Relaxed structures from a DFT study of CHC adsorbed on Ru(0001) precovered with 11.8 O per nm²

They can include metastable forms and reference structures, such as a clean host or a free molecule. Learned potentials proposed many of the starting structures, and made any amorphous part.

A slab (C2HO12Ru64), relaxed in rev-vdW-DF2 with the first 32 atoms held:
79
Lattice="10.8425 0 0 -5.4212 9.3898 0 0 0 22.5" pbc="T T F"
Ru 0 1.565 6
Ru 2.711 1.565 6
Ru 5.421 1.565 6
Ru 8.132 1.565 6
Ru -1.355 3.912 6
Ru 1.355 3.912 6
Ru 4.066 3.912 6
Ru 6.777 3.912 6
Ru -2.711 6.26 6
Ru 0 6.26 6
Ru 2.711 6.26 6
Ru 5.421 6.26 6
Ru -4.066 8.607 6
Ru -1.355 8.607 6
Ru 1.355 8.607 6
Ru 4.066 8.607 6
Ru 1.355 0.783 8.138
Ru 4.066 0.783 8.138
Ru 6.777 0.783 8.138
Ru 9.487 0.783 8.138
Ru 0 3.13 8.138
Ru 2.711 3.13 8.138
Ru 5.421 3.13 8.138
Ru 8.132 3.13 8.138
Ru -1.355 5.477 8.138
Ru 1.355 5.477 8.138
Ru 4.066 5.477 8.138
Ru 6.777 5.477 8.138
Ru -2.711 7.825 8.138
Ru 0 7.825 8.138
Ru 2.711 7.825 8.138
Ru 5.421 7.825 8.138
Ru 5.397 1.572 10.228
Ru 6.761 3.917 10.239
Ru 2.696 6.229 10.22
Ru 5.418 6.256 10.241
Ru 2.715 1.546 10.264
Ru 0.015 1.581 10.254
Ru 8.124 1.56 10.289
Ru -1.343 3.914 10.255
Ru 1.334 3.931 10.262
Ru 4.069 3.916 10.303
Ru 0.012 6.246 10.263
Ru -2.717 6.265 10.29
Ru -4.067 8.62 10.256
Ru -1.365 8.631 10.26
Ru 1.358 8.61 10.29
Ru 4.054 8.609 10.298
Ru 5.411 3.141 12.409
Ru 2.737 3.155 12.409
Ru 8.134 3.154 12.405
Ru 4.069 5.474 12.4
Ru -0.004 7.83 12.402
Ru 5.431 7.83 12.408
Ru 1.337 0.764 12.471
Ru 4.09 0.799 12.462
Ru 6.832 0.798 12.49
Ru 9.416 0.784 12.478
Ru -0.02 3.132 12.483
Ru -1.338 5.474 12.488
Ru 1.375 5.492 12.463
Ru 6.733 5.461 12.468
Ru -2.715 7.848 12.489
Ru 2.716 7.854 12.465
O -0.033 1.531 13.665
O 2.738 1.625 13.656
O 5.428 1.601 13.662
O -1.392 3.881 13.706
O 1.421 3.914 13.67
O 6.741 3.873 13.672
O -2.729 6.256 13.66
O 0.046 6.32 13.679
O 2.756 6.255 13.652
O 5.36 6.269 13.667
O -4.129 8.603 13.702
O -1.285 8.624 13.678
C 2.703 9.146 13.894
C 8.119 1.043 14.204
H 8.131 1.747 15.032

A slab (C2HO12Ru64), relaxed in rev-vdW-DF2 with the first 32 atoms held:
79
Lattice="10.8425 0 0 -5.4212 9.3898 0 0 0 22.5" pbc="T T F"
Ru 0 1.565 6
Ru 2.711 1.565 6
Ru 5.421 1.565 6
Ru 8.132 1.565 6
Ru -1.355 3.912 6
Ru 1.355 3.912 6
Ru 4.066 3.912 6
Ru 6.777 3.912 6
Ru -2.711 6.26 6
Ru 0 6.26 6
Ru 2.711 6.26 6
Ru 5.421 6.26 6
Ru -4.066 8.607 6
Ru -1.355 8.607 6
Ru 1.355 8.607 6
Ru 4.066 8.607 6
Ru 1.355 0.783 8.138
Ru 4.066 0.783 8.138
Ru 6.777 0.783 8.138
Ru 9.487 0.783 8.138
Ru 0 3.13 8.138
Ru 2.711 3.13 8.138
Ru 5.421 3.13 8.138
Ru 8.132 3.13 8.138
Ru -1.355 5.477 8.138
Ru 1.355 5.477 8.138
Ru 4.066 5.477 8.138
Ru 6.777 5.477 8.138
Ru -2.711 7.825 8.138
Ru 0 7.825 8.138
Ru 2.711 7.825 8.138
Ru 5.421 7.825 8.138
Ru 2.71 1.576 10.247
Ru -1.345 3.927 10.25
Ru 4.028 3.934 10.245
Ru 5.411 6.255 10.247
Ru 1.348 8.591 10.25
Ru 0.003 1.583 10.261
Ru 5.418 1.558 10.267
Ru 8.12 1.572 10.295
Ru 1.347 3.912 10.262
Ru 6.781 3.919 10.268
Ru -2.704 6.255 10.264
Ru -0.014 6.268 10.279
Ru 2.707 6.268 10.262
Ru -4.066 8.608 10.285
Ru -1.348 8.604 10.264
Ru 4.052 8.596 10.261
Ru 5.399 3.142 12.334
Ru 4.069 0.815 12.402
Ru 9.499 0.775 12.396
Ru 2.768 3.135 12.41
Ru 4.09 5.425 12.41
Ru 6.75 5.458 12.403
Ru 1.368 0.794 12.501
Ru 6.796 0.851 12.487
Ru -0.018 3.115 12.479
Ru 8.083 3.078 12.488
Ru -1.385 5.464 12.473
Ru 1.374 5.466 12.464
Ru -2.705 7.821 12.489
Ru 2.715 7.848 12.479
Ru 5.417 7.808 12.501
Ru -0.004 7.857 12.473
O -0.054 1.558 13.686
O 2.82 1.632 13.689
O -1.409 3.896 13.676
O 1.425 3.892 13.657
O 5.417 6.132 13.689
O -2.765 6.198 13.677
O 2.763 6.21 13.657
O 0.001 6.259 13.665
O -4.057 8.602 13.698
O -1.329 8.686 13.676
O 1.343 8.663 13.676
O 4.045 8.657 13.686
C 6.387 2.571 13.882
C 7.5 1.929 14.214
H 8.09 1.589 15.061

A slab (C2HO12Ru64), relaxed in rev-vdW-DF2 with the first 32 atoms held:
79
Lattice="10.8425 0 0 -5.4212 9.3898 0 0 0 22.5" pbc="T T F"
Ru 0 1.565 6
Ru 2.711 1.565 6
Ru 5.421 1.565 6
Ru 8.132 1.565 6
Ru -1.355 3.912 6
Ru 1.355 3.912 6
Ru 4.066 3.912 6
Ru 6.777 3.912 6
Ru -2.711 6.26 6
Ru 0 6.26 6
Ru 2.711 6.26 6
Ru 5.421 6.26 6
Ru -4.066 8.607 6
Ru -1.355 8.607 6
Ru 1.355 8.607 6
Ru 4.066 8.607 6
Ru 1.355 0.783 8.138
Ru 4.066 0.783 8.138
Ru 6.777 0.783 8.138
Ru 9.487 0.783 8.138
Ru 0 3.13 8.138
Ru 2.711 3.13 8.138
Ru 5.421 3.13 8.138
Ru 8.132 3.13 8.138
Ru -1.355 5.477 8.138
Ru 1.355 5.477 8.138
Ru 4.066 5.477 8.138
Ru 6.777 5.477 8.138
Ru -2.711 7.825 8.138
Ru 0 7.825 8.138
Ru 2.711 7.825 8.138
Ru 5.421 7.825 8.138
Ru 5.423 1.589 10.248
Ru 8.116 1.585 10.247
Ru 4.08 3.923 10.236
Ru -4.063 8.605 10.238
Ru 4.059 8.597 10.243
Ru 0.001 1.57 10.279
Ru 2.697 1.573 10.272
Ru -1.379 3.935 10.266
Ru 1.353 3.925 10.255
Ru 6.767 3.908 10.259
Ru -2.712 6.277 10.266
Ru 0.003 6.261 10.281
Ru 2.689 6.269 10.27
Ru 5.414 6.277 10.31
Ru -1.369 8.593 10.258
Ru 1.354 8.605 10.284
Ru 4.064 0.788 12.377
Ru 9.477 0.796 12.386
Ru 1.35 0.878 12.41
Ru 0.002 3.064 12.422
Ru 2.71 3.069 12.424
Ru 4.081 5.516 12.422
Ru 6.737 5.512 12.418
Ru 5.426 7.85 12.408
Ru 6.775 0.797 12.489
Ru 8.131 3.122 12.465
Ru 5.405 3.153 12.45
Ru -1.364 5.508 12.51
Ru -0.008 7.827 12.499
Ru 2.742 7.816 12.48
Ru -2.748 7.869 12.468
Ru 1.355 5.46 12.657
O 4.056 3.944 13.639
O -4.111 8.726 13.65
O 5.347 1.587 13.665
O 8.19 1.566 13.69
C 1.354 3.814 13.749
O -1.334 3.879 13.652
O 6.742 3.977 13.664
O -2.815 6.296 13.684
O 2.828 6.292 13.741
O 1.372 8.611 13.677
O 4.133 8.64 13.661
O -1.409 8.685 13.672
O -0.05 6.306 13.768
C 1.372 2.495 14.082
H 1.386 1.962 15.037

A slab (C2HO12Ru64), relaxed in rev-vdW-DF2 with the first 32 atoms held:
79
Lattice="10.8425 0 0 -5.4212 9.3898 0 0 0 22.5" pbc="T T F"
Ru 0 1.565 6
Ru 2.711 1.565 6
Ru 5.421 1.565 6
Ru 8.132 1.565 6
Ru -1.355 3.912 6
Ru 1.355 3.912 6
Ru 4.066 3.912 6
Ru 6.777 3.912 6
Ru -2.711 6.26 6
Ru 0 6.26 6
Ru 2.711 6.26 6
Ru 5.421 6.26 6
Ru -4.066 8.607 6
Ru -1.355 8.607 6
Ru 1.355 8.607 6
Ru 4.066 8.607 6
Ru 1.355 0.783 8.138
Ru 4.066 0.783 8.138
Ru 6.777 0.783 8.138
Ru 9.487 0.783 8.138
Ru 0 3.13 8.138
Ru 2.711 3.13 8.138
Ru 5.421 3.13 8.138
Ru 8.132 3.13 8.138
Ru -1.355 5.477 8.138
Ru 1.355 5.477 8.138
Ru 4.066 5.477 8.138
Ru 6.777 5.477 8.138
Ru -2.711 7.825 8.138
Ru 0 7.825 8.138
Ru 2.711 7.825 8.138
Ru 5.421 7.825 8.138
Ru 0.016 1.581 10.25
Ru -1.345 3.904 10.238
Ru 6.758 3.903 10.239
Ru 2.705 6.227 10.241
Ru 0.013 6.258 10.243
Ru 5.402 6.261 10.243
Ru -4.078 8.621 10.24
Ru -1.351 8.627 10.242
Ru 2.709 1.554 10.283
Ru 5.399 1.577 10.251
Ru 8.128 1.564 10.286
Ru 1.337 3.92 10.278
Ru 4.075 3.917 10.279
Ru -2.715 6.264 10.313
Ru 1.354 8.608 10.299
Ru 4.056 8.61 10.297
Ru 8.13 3.182 12.387
Ru -1.379 5.495 12.405
Ru 6.799 5.498 12.407
Ru -2.713 7.797 12.406
Ru -0.032 7.81 12.397
Ru 5.449 7.81 12.393
Ru 1.33 0.758 12.475
Ru 4.087 0.762 12.476
Ru 6.832 0.794 12.486
Ru 9.424 0.793 12.48
Ru -0.024 3.129 12.486
Ru 2.706 3.135 12.487
Ru 5.44 3.128 12.487
Ru 1.345 5.504 12.481
Ru 4.074 5.505 12.481
Ru 2.709 7.859 12.473
O -0.039 1.522 13.684
O 2.707 1.547 13.67
O 5.454 1.525 13.69
O -1.412 3.947 13.673
O 1.341 3.923 13.688
O 4.073 3.923 13.686
O 6.83 3.948 13.67
O -0.049 6.301 13.671
O 2.71 6.314 13.683
O 5.469 6.303 13.669
O -4.079 8.547 13.667
O -1.348 8.548 13.667
C 2.71 9.163 13.893
C 8.132 1.062 14.194
H 8.136 1.774 15.014

A slab (C2HO12Ru64), relaxed in rev-vdW-DF2 with the first 32 atoms held:
79
Lattice="10.8425 0 0 -5.4212 9.3898 0 0 0 22.5" pbc="T T F"
Ru 0 1.565 6
Ru 2.711 1.565 6
Ru 5.421 1.565 6
Ru 8.132 1.565 6
Ru -1.355 3.912 6
Ru 1.355 3.912 6
Ru 4.066 3.912 6
Ru 6.777 3.912 6
Ru -2.711 6.26 6
Ru 0 6.26 6
Ru 2.711 6.26 6
Ru 5.421 6.26 6
Ru -4.066 8.607 6
Ru -1.355 8.607 6
Ru 1.355 8.607 6
Ru 4.066 8.607 6
Ru 1.355 0.783 8.138
Ru 4.066 0.783 8.138
Ru 6.777 0.783 8.138
Ru 9.487 0.783 8.138
Ru 0 3.13 8.138
Ru 2.711 3.13 8.138
Ru 5.421 3.13 8.138
Ru 8.132 3.13 8.138
Ru -1.355 5.477 8.138
Ru 1.355 5.477 8.138
Ru 4.066 5.477 8.138
Ru 6.777 5.477 8.138
Ru -2.711 7.825 8.138
Ru 0 7.825 8.138
Ru 2.711 7.825 8.138
Ru 5.421 7.825 8.138
Ru 2.719 1.552 10.239
Ru -1.351 3.927 10.246
Ru -2.706 6.273 10.241
Ru 5.421 6.26 10.248
Ru -0.011 1.566 10.266
Ru 5.407 1.567 10.269
Ru 8.127 1.55 10.256
Ru 1.344 3.932 10.257
Ru 4.064 3.929 10.277
Ru 6.764 3.929 10.267
Ru 0.002 6.258 10.28
Ru 2.691 6.28 10.261
Ru -4.085 8.608 10.319
Ru -1.362 8.624 10.261
Ru 1.345 8.618 10.273
Ru 4.05 8.618 10.258
Ru 1.355 0.755 12.429
Ru 2.708 3.133 12.4
Ru 8.134 3.142 12.386
Ru 5.422 3.201 12.377
Ru 6.755 5.427 12.425
Ru -2.739 7.856 12.406
Ru 4.037 0.805 12.471
Ru 6.762 0.828 12.479
Ru 9.508 0.778 12.469
Ru 0.001 3.136 12.504
Ru 4.102 5.417 12.455
Ru -1.366 5.461 12.458
Ru 1.381 5.461 12.464
Ru -0.013 7.84 12.495
Ru 2.699 7.844 12.494
Ru 5.455 7.825 12.513
O -2.751 6.28 13.629
O 0.037 1.516 13.682
O 2.689 1.586 13.665
O 8.114 1.632 13.66
O 5.395 1.72 13.661
O -1.434 3.912 13.691
O 1.427 3.912 13.689
O 0.001 6.247 13.668
O 2.753 6.228 13.66
O -1.428 8.623 13.69
O 1.335 8.648 13.706
O 4.092 8.623 13.694
C 5.488 6.312 13.778
C 5.443 5.005 14.122
H 5.458 4.427 15.046
